Relaxed structures: Pmc21 AlInN2(100) [wurtzite (11-20)] on Imma MgB7(001)

2 cells of AlInN2(100) on 1 of MgB7(001), with [010] along [100]; the film is strained by +3.3% and −3.0% in the plane and −0.1% along its normal. The learned potential PET-MAD placed the film on the substrate, for up to three pairs of terminations. DFT then relaxed up to 6 Å on each side of the interface, with the rest of the substrate held and the rest of the film rigid, and the same atoms of each slab alone.

The interface (24 Al, 112 B, 24 In, 16 Mg and 48 N atoms), relaxed in r2SCAN+rVV10:
224
Lattice="5.9545 0 0 0 10.416 0 0 0 50.4" pbc="T T F"
Mg 4.224 2.604 7.636
B 2.976 0.795 8.24
B 2.973 4.412 8.237
B 2.128 5.84 8.406
B 3.811 5.856 8.405
B 2.132 9.782 8.404
B 3.813 9.765 8.405
Mg 0.066 7.788 8.496
B 0.018 1.772 8.868
B 0.018 3.437 8.868
B 4.506 0.82 9.17
B 1.458 0.854 9.15
B 1.456 4.353 9.154
B 4.503 4.387 9.173
B 2.967 6.96 9.478
B 2.97 8.664 9.478
B 2.972 1.749 9.764
B 2.972 3.457 9.764
B 1.463 6.008 9.99
B 4.486 6.025 9.99
B 1.463 9.613 9.986
B 4.486 9.598 9.99
B 5.952 6.729 10.562
B 5.952 8.891 10.556
B 2.047 0.68 10.893
B 3.905 0.677 10.898
B 2.049 4.525 10.895
B 3.904 4.53 10.899
Mg 0.053 2.602 11.014
B 2.976 6.04 11.039
B 2.977 9.583 11.039
Mg 1.499 7.813 11.642
Mg 4.457 7.813 11.649
B 0.001 6.072 12.231
B 0 9.551 12.228
B 0.939 0.661 12.33
B 5.013 0.662 12.328
B 0.94 4.546 12.33
B 5.014 4.545 12.327
Mg 2.977 2.604 12.554
B 2.977 6.684 12.717
B 2.977 8.94 12.717
B 1.471 6.022 13.29
B 4.483 6.022 13.29
B 1.471 9.601 13.29
B 4.483 9.601 13.29
B 0 1.733 13.453
B 0 3.475 13.453
B 0 6.941 13.849
B 0 8.683 13.849
B 1.471 0.815 14.013
B 4.483 0.815 14.013
B 1.471 4.394 14.013
B 4.484 4.394 14.013
B 2.977 1.476 14.585
B 2.977 3.732 14.585
Mg 2.977 7.812 14.748
B 0.927 5.874 14.973
B 5.027 5.874 14.973
B 0.927 9.75 14.973
B 5.027 9.75 14.973
B 0 0.861 15.078
B 0 4.347 15.078
Mg 1.489 2.604 15.674
Mg 4.466 2.604 15.674
B 2.977 0.861 16.27
B 2.977 4.347 16.27
B 2.05 5.874 16.375
B 3.904 5.874 16.375
B 2.05 9.75 16.375
B 3.904 9.75 16.375
Mg 0 7.812 16.601
B 0 1.476 16.764
B 0 3.732 16.764
B 1.506 0.815 17.336
B 4.448 0.815 17.336
B 1.506 4.394 17.336
B 4.448 4.394 17.336
B 2.977 6.941 17.499
B 2.977 8.683 17.499
B 2.977 1.733 17.895
B 2.977 3.475 17.895
B 1.506 6.022 18.059
B 4.448 6.022 18.059
B 1.506 9.601 18.059
B 4.448 9.601 18.059
B 0 6.684 18.631
B 0 8.94 18.631
Mg 5.94 2.594 18.817
B 2.039 0.668 19
B 3.902 0.659 19.023
B 2.039 4.549 19.021
B 3.911 4.556 19.014
B 2.969 6.071 19.122
B 2.986 9.555 19.125
Mg 1.488 7.821 19.736
Mg 4.485 7.82 19.765
Mg 2.948 2.704 20.346
B 0.015 6.049 20.31
B 0.004 9.588 20.326
B 0.923 0.725 20.4
B 4.998 0.667 20.447
B 5.016 4.545 20.448
B 0.902 4.515 20.49
B 2.977 6.656 20.802
B 2.996 8.96 20.824
B 4.492 6.031 21.342
B 1.499 9.675 21.321
B 1.48 5.949 21.416
B 5.933 1.764 21.529
B 4.493 9.603 21.47
B 5.89 3.472 21.618
B 0.048 6.942 21.886
B 0.053 8.717 21.926
B 1.528 0.905 22.074
B 4.417 4.407 22.131
B 4.487 0.843 22.158
B 1.418 4.318 22.228
B 3.033 1.76 22.441
B 2.954 3.485 22.518
Mg 2.426 7.719 22.744
B 5.073 5.911 22.939
B 1.01 9.845 22.958
B 0.058 0.929 23.087
B 0.925 5.843 23.168
B 5.22 9.768 23.206
B 5.769 4.382 23.322
Mg 1.488 2.455 24.026
N 1.83 6.436 24.315
In 3.131 4.636 24.572
N 4.752 9.322 24.648
In 2.539 9.8 24.648
N 5.313 3.911 24.711
In 4.882 7.205 24.681
In 4.819 1.805 24.783
N 2.823 1.372 25.189
N 1.753 3.793 26.26
Al 1.555 7.052 26.257
N 1.512 8.9 26.329
Al 5.941 4.496 26.377
N 5.796 6.365 26.394
Al 5.782 9.745 26.378
N 0.102 1.162 26.482
Al 1.827 1.904 26.615
N 2.575 6.634 27.927
In 4.792 1.843 28.031
N 4.946 4.015 27.985
In 2.792 4.474 28.008
N 4.847 9.242 27.993
In 2.691 9.644 27.962
In 4.728 7.078 28.051
N 2.695 1.399 28.176
N 5.942 1.147 29.66
Al 1.718 1.909 29.661
N 1.575 3.775 29.662
Al 5.784 4.489 29.661
N 5.942 6.355 29.66
Al 1.718 7.117 29.661
N 1.575 8.983 29.662
Al 5.784 9.697 29.661
N 2.628 1.442 31.302
In 4.773 1.845 31.302
N 4.866 4.014 31.303
In 2.727 4.48 31.303
N 2.628 6.65 31.302
In 4.773 7.053 31.302
N 4.866 9.222 31.303
In 2.727 9.688 31.303
N 5.942 1.147 32.944
Al 1.718 1.909 32.944
N 1.575 3.775 32.945
Al 5.784 4.489 32.944
N 5.942 6.355 32.944
Al 1.718 7.117 32.944
N 1.575 8.983 32.945
Al 5.784 9.697 32.944
N 2.628 1.442 34.585
In 4.773 1.845 34.585
N 4.866 4.014 34.586
In 2.727 4.48 34.587
N 2.628 6.65 34.585
In 4.773 7.053 34.585
N 4.866 9.222 34.586
In 2.727 9.688 34.587
N 5.942 1.147 36.227
Al 1.718 1.909 36.227
N 1.575 3.775 36.228
Al 5.784 4.489 36.228
N 5.942 6.355 36.227
Al 1.718 7.117 36.227
N 1.575 8.983 36.228
Al 5.784 9.697 36.228
N 2.628 1.442 37.869
In 4.773 1.845 37.869
N 4.866 4.014 37.869
In 2.727 4.48 37.87
N 2.628 6.65 37.869
In 4.773 7.053 37.869
N 4.866 9.222 37.869
In 2.727 9.688 37.87
N 5.915 1.162 39.527
Al 1.701 1.9 39.474
N 1.585 3.772 39.525
Al 5.794 4.495 39.473
N 5.915 6.37 39.527
Al 1.701 7.108 39.474
N 1.585 8.979 39.525
Al 5.794 9.703 39.473
N 2.626 1.39 41.108
N 4.87 3.992 41.109
N 2.626 6.598 41.108
N 4.87 9.2 41.109
In 4.735 1.83 41.231
In 2.76 4.436 41.231
In 4.735 7.038 41.231
In 2.76 9.644 41.231
Al 1.49 1.95 42.486
Al 0.052 4.554 42.487
Al 1.49 7.157 42.486
Al 0.052 9.762 42.487
N 5.912 1.086 42.81
N 1.585 3.69 42.81
N 5.912 6.294 42.81
N 1.585 8.898 42.81

The strained slab of Pmc21 AlInN2(100) [wurtzite (11-20)] alone (24 Al, 24 In and 48 N atoms), relaxed in r2SCAN+rVV10:
96
Lattice="5.9545 0 0 0 10.416 0 0 0 32" pbc="T T F"
N 2.699 1.374 7.01
In 4.725 1.901 7.009
N 4.838 3.979 7.008
In 2.812 4.505 7.007
N 2.699 6.582 7.01
In 4.725 7.109 7.009
N 4.838 9.187 7.008
In 2.812 9.713 7.007
N 0.021 1.129 8.534
N 1.561 3.734 8.533
N 0.021 6.337 8.534
N 1.561 8.942 8.533
Al 1.753 1.871 8.551
Al 5.784 4.474 8.55
Al 1.753 7.079 8.551
Al 5.784 9.682 8.55
N 2.647 1.426 10.227
In 4.797 1.846 10.201
N 4.888 4.022 10.224
In 2.74 4.458 10.196
N 2.647 6.634 10.227
In 4.797 7.054 10.201
N 4.888 9.23 10.224
In 2.74 9.666 10.196
N 0.002 1.145 11.845
Al 1.732 1.907 11.845
N 1.589 3.773 11.846
Al 5.798 4.487 11.845
N 0.002 6.353 11.845
Al 1.732 7.115 11.845
N 1.589 8.981 11.846
Al 5.798 9.694 11.845
N 2.642 1.44 13.487
In 4.787 1.843 13.486
N 4.881 4.012 13.487
In 2.741 4.478 13.488
N 2.642 6.648 13.487
In 4.787 7.051 13.486
N 4.881 9.22 13.487
In 2.741 9.686 13.488
N 0.002 1.145 15.129
Al 1.732 1.907 15.129
N 1.589 3.773 15.13
Al 5.798 4.487 15.129
N 0.002 6.353 15.129
Al 1.732 7.115 15.129
N 1.589 8.981 15.13
Al 5.798 9.694 15.129
N 2.642 1.44 16.77
In 4.787 1.843 16.77
N 4.881 4.012 16.771
In 2.741 4.478 16.771
N 2.642 6.648 16.77
In 4.787 7.051 16.77
N 4.881 9.22 16.771
In 2.741 9.686 16.771
N 0.002 1.145 18.412
Al 1.732 1.907 18.412
N 1.589 3.773 18.413
Al 5.798 4.487 18.412
N 0.002 6.353 18.412
Al 1.732 7.115 18.412
N 1.589 8.981 18.413
Al 5.798 9.694 18.412
N 2.642 1.44 20.053
In 4.787 1.843 20.053
N 4.881 4.012 20.054
In 2.741 4.478 20.055
N 2.642 6.648 20.053
In 4.787 7.051 20.053
N 4.881 9.22 20.054
In 2.741 9.686 20.055
N 5.929 1.16 21.712
Al 1.716 1.898 21.659
N 1.6 3.769 21.709
Al 5.809 4.493 21.658
N 5.929 6.368 21.712
Al 1.716 7.106 21.659
N 1.6 8.977 21.709
Al 5.809 9.701 21.658
N 2.64 1.388 23.292
N 4.885 3.99 23.294
N 2.64 6.596 23.292
N 4.885 9.198 23.294
In 4.75 1.828 23.415
In 2.774 4.434 23.415
In 4.75 7.036 23.415
In 2.774 9.642 23.415
Al 1.504 1.947 24.671
Al 0.066 4.552 24.672
Al 1.504 7.155 24.671
Al 0.066 9.76 24.672
N 5.926 1.084 24.995
N 1.599 3.688 24.994
N 5.926 6.292 24.995
N 1.599 8.896 24.994

The interface (24 Al, 112 B, 24 In, 16 Mg and 48 N atoms), relaxed in r2SCAN+rVV10:
224
Lattice="5.9545 0 0 0 10.416 0 0 0 48" pbc="T T F"
Mg 4.224 2.604 6.561
B 2.976 0.795 7.164
B 2.973 4.412 7.161
B 2.128 5.84 7.331
B 3.811 5.856 7.329
B 2.132 9.782 7.328
B 3.813 9.765 7.329
Mg 0.066 7.788 7.421
B 0.018 1.772 7.792
B 0.018 3.437 7.792
B 4.506 0.82 8.095
B 1.458 0.854 8.075
B 1.456 4.353 8.078
B 4.503 4.387 8.098
B 2.967 6.96 8.402
B 2.97 8.664 8.402
B 2.972 1.749 8.688
B 2.972 3.457 8.688
B 1.463 6.008 8.914
B 4.486 6.025 8.914
B 1.463 9.613 8.91
B 4.486 9.598 8.914
B 5.952 6.729 9.486
B 5.952 8.891 9.48
B 2.047 0.68 9.817
B 3.905 0.677 9.822
B 2.049 4.525 9.819
B 3.904 4.53 9.824
Mg 0.053 2.602 9.938
B 2.976 6.04 9.963
B 2.977 9.583 9.964
Mg 1.499 7.813 10.566
Mg 4.457 7.813 10.574
B 0.001 6.072 11.155
B 0 9.551 11.152
B 0.939 0.661 11.254
B 5.013 0.662 11.252
B 0.94 4.546 11.254
B 5.014 4.545 11.252
Mg 2.977 2.604 11.479
B 2.977 6.684 11.642
B 2.977 8.94 11.642
B 1.471 6.022 12.214
B 4.483 6.022 12.214
B 1.471 9.601 12.214
B 4.483 9.601 12.214
B 0 1.733 12.377
B 0 3.475 12.377
B 0 6.941 12.773
B 0 8.683 12.773
B 1.471 0.815 12.937
B 4.483 0.815 12.937
B 1.471 4.394 12.937
B 4.484 4.394 12.937
B 2.977 1.476 13.509
B 2.977 3.732 13.509
Mg 2.977 7.812 13.672
B 0.927 5.874 13.897
B 5.027 5.874 13.897
B 0.927 9.75 13.897
B 5.027 9.75 13.897
B 0 0.861 14.002
B 0 4.347 14.002
Mg 1.489 2.604 14.598
Mg 4.466 2.604 14.598
B 2.977 0.861 15.195
B 2.977 4.347 15.195
B 2.05 5.874 15.3
B 3.904 5.874 15.3
B 2.05 9.75 15.3
B 3.904 9.75 15.3
Mg 0 7.812 15.525
B 0 1.476 15.688
B 0 3.732 15.688
B 1.506 0.815 16.26
B 4.448 0.815 16.26
B 1.506 4.394 16.26
B 4.448 4.394 16.26
B 2.977 6.941 16.424
B 2.977 8.683 16.424
B 2.977 1.733 16.82
B 2.977 3.475 16.82
B 1.506 6.022 16.983
B 4.448 6.022 16.983
B 1.506 9.601 16.983
B 4.448 9.601 16.983
B 0 6.684 17.555
B 0 8.94 17.555
Mg 0.067 2.609 17.731
B 2.061 0.666 17.94
B 3.897 4.534 17.926
B 3.914 0.663 17.953
B 2.042 4.537 17.958
B 2.954 6.065 18.042
B 2.996 9.551 18.053
Mg 1.483 7.828 18.648
Mg 4.474 7.814 18.659
B 5.919 6.046 19.211
B 0.034 9.583 19.247
B 5.001 4.518 19.321
B 0.981 0.701 19.37
B 5.047 0.669 19.4
B 0.895 4.53 19.389
Mg 3.059 2.524 19.556
B 2.93 6.677 19.708
B 3.019 8.918 19.759
B 4.412 5.988 20.201
B 1.4 6.001 20.339
B 1.543 9.62 20.276
B 4.53 9.596 20.364
B 0.041 1.73 20.508
B 5.908 3.467 20.506
B 5.875 6.94 20.787
B 0.065 8.691 20.814
B 4.363 4.361 20.965
B 1.593 0.811 21.08
B 4.551 0.806 21.128
B 1.419 4.394 21.123
B 2.952 3.576 21.56
B 3.111 1.619 21.751
B 4.858 5.867 21.848
Mg 2.615 7.487 21.798
B 0.688 5.921 22.017
B 1.099 9.74 21.95
B 5.255 9.696 22.047
B 0.115 0.833 22.101
B 5.75 4.37 22.091
Mg 1.33 2.638 22.599
N 3.918 6.259 23.047
N 4.695 9.059 23.34
N 3.216 1.294 23.428
N 5.386 3.695 23.421
Al 3.481 4.446 23.414
Al 2.905 9.852 23.524
Al 5.384 7.271 23.56
Al 5.033 1.84 23.658
In 2.248 7.166 24.965
In 0.071 9.773 25.046
N 2.437 4.181 25.096
In 0.275 4.659 25.115
In 2.155 1.98 25.197
N 2.228 9.345 25.219
N 0.018 1.499 25.291
N 0.103 6.821 25.253
N 4.998 3.94 26.741
N 3.35 6.537 26.701
N 3.356 1.304 26.783
Al 5.086 2.062 26.832
Al 3.257 4.663 26.767
Al 5.089 7.285 26.815
N 4.928 9.137 26.775
Al 3.195 9.841 26.8
N 0.057 1.608 28.421
In 2.202 2.011 28.421
N 2.296 4.18 28.422
In 0.156 4.646 28.422
N 0.057 6.816 28.421
In 2.202 7.219 28.421
N 2.296 9.388 28.422
In 0.156 9.854 28.422
N 3.371 1.313 30.063
Al 5.101 2.075 30.063
N 4.958 3.941 30.064
Al 3.213 4.655 30.063
N 3.371 6.521 30.063
Al 5.101 7.283 30.063
N 4.958 9.149 30.064
Al 3.213 9.863 30.063
N 0.057 1.608 31.705
In 2.202 2.011 31.704
N 2.296 4.18 31.705
In 0.156 4.646 31.706
N 0.057 6.816 31.705
In 2.202 7.219 31.704
N 2.296 9.388 31.705
In 0.156 9.854 31.706
N 3.371 1.313 33.346
Al 5.101 2.075 33.347
N 4.958 3.941 33.347
Al 3.213 4.655 33.347
N 3.371 6.521 33.346
Al 5.101 7.283 33.347
N 4.958 9.149 33.347
Al 3.213 9.863 33.347
N 0.057 1.608 34.988
In 2.202 2.011 34.988
N 2.296 4.18 34.989
In 0.156 4.646 34.989
N 0.057 6.816 34.988
In 2.202 7.219 34.988
N 2.296 9.388 34.989
In 0.156 9.854 34.989
N 3.371 1.313 36.63
Al 5.101 2.075 36.63
N 4.958 3.941 36.631
Al 3.213 4.655 36.63
N 3.371 6.521 36.63
Al 5.101 7.283 36.63
N 4.958 9.149 36.631
Al 3.213 9.863 36.63
N 0.061 1.593 38.256
In 2.209 2.014 38.261
N 2.303 4.19 38.259
In 0.156 4.627 38.27
N 0.061 6.801 38.256
In 2.209 7.222 38.261
N 2.303 9.398 38.259
In 0.156 9.835 38.27
N 3.384 1.302 39.937
Al 5.117 2.042 39.92
N 4.935 3.907 39.94
Al 3.2 4.645 39.922
N 3.384 6.51 39.937
Al 5.117 7.25 39.92
N 4.935 9.115 39.94
Al 3.2 9.853 39.922
In 2.123 2.078 41.445
In 2.123 7.286 41.445
N 0.103 1.54 41.466
N 2.264 4.147 41.472
In 0.241 4.68 41.45
N 0.103 6.748 41.466
N 2.264 9.355 41.472
In 0.241 9.888 41.45

The strained slab of Pmc21 AlInN2(100) [wurtzite (11-20)] alone (24 Al, 24 In and 48 N atoms), relaxed in r2SCAN+rVV10:
96
Lattice="5.9545 0 0 0 10.416 0 0 0 32" pbc="T T F"
N 3.342 1.259 6.991
N 4.974 3.864 6.992
N 3.342 6.467 6.991
N 4.974 9.072 6.992
Al 4.878 2.121 7.312
Al 3.438 4.724 7.313
Al 4.878 7.329 7.312
Al 3.438 9.932 7.313
In 2.169 1.997 8.581
In 0.192 4.601 8.582
In 2.169 7.205 8.581
In 0.192 9.809 8.582
N 0.053 1.56 8.703
N 2.307 4.162 8.703
N 0.053 6.768 8.703
N 2.307 9.37 8.703
N 3.35 1.322 10.287
Al 5.088 2.063 10.335
N 4.968 3.933 10.29
Al 3.227 4.659 10.337
N 3.35 6.53 10.287
Al 5.088 7.271 10.335
N 4.968 9.141 10.29
Al 3.227 9.867 10.337
N 0.059 1.604 11.945
In 2.204 2.007 11.945
N 2.298 4.176 11.945
In 0.158 4.642 11.946
N 0.059 6.812 11.945
In 2.204 7.215 11.945
N 2.298 9.384 11.945
In 0.158 9.85 11.946
N 3.373 1.309 13.587
Al 5.103 2.071 13.587
N 4.96 3.937 13.588
Al 3.215 4.651 13.587
N 3.373 6.517 13.587
Al 5.103 7.279 13.587
N 4.96 9.145 13.588
Al 3.215 9.858 13.587
N 0.059 1.604 15.228
In 2.204 2.007 15.228
N 2.298 4.176 15.229
In 0.158 4.642 15.23
N 0.059 6.812 15.228
In 2.204 7.215 15.228
N 2.298 9.384 15.229
In 0.158 9.85 15.23
N 3.373 1.309 16.87
Al 5.103 2.071 16.87
N 4.96 3.937 16.871
Al 3.215 4.651 16.87
N 3.373 6.517 16.87
Al 5.103 7.279 16.87
N 4.96 9.145 16.871
Al 3.215 9.858 16.87
N 0.059 1.604 18.512
In 2.204 2.007 18.512
N 2.298 4.176 18.512
In 0.158 4.642 18.513
N 0.059 6.812 18.512
In 2.204 7.215 18.512
N 2.298 9.384 18.512
In 0.158 9.85 18.513
N 3.373 1.309 20.154
Al 5.103 2.071 20.154
N 4.96 3.937 20.155
Al 3.215 4.651 20.154
N 3.373 6.517 20.154
Al 5.103 7.279 20.154
N 4.96 9.145 20.155
Al 3.215 9.858 20.154
N 0.063 1.589 21.779
In 2.211 2.01 21.785
N 2.305 4.186 21.782
In 0.159 4.623 21.794
N 0.063 6.797 21.779
In 2.211 7.218 21.785
N 2.305 9.394 21.782
In 0.159 9.831 21.794
Al 5.119 2.038 23.444
Al 3.203 4.641 23.446
Al 5.119 7.246 23.444
Al 3.203 9.848 23.446
N 3.386 1.298 23.461
N 4.937 3.903 23.464
N 3.386 6.506 23.461
N 4.937 9.111 23.464
N 0.105 1.536 24.99
In 2.125 2.074 24.968
N 2.266 4.143 24.996
In 0.243 4.676 24.974
N 0.105 6.744 24.99
In 2.125 7.282 24.968
N 2.266 9.351 24.996
In 0.243 9.884 24.974
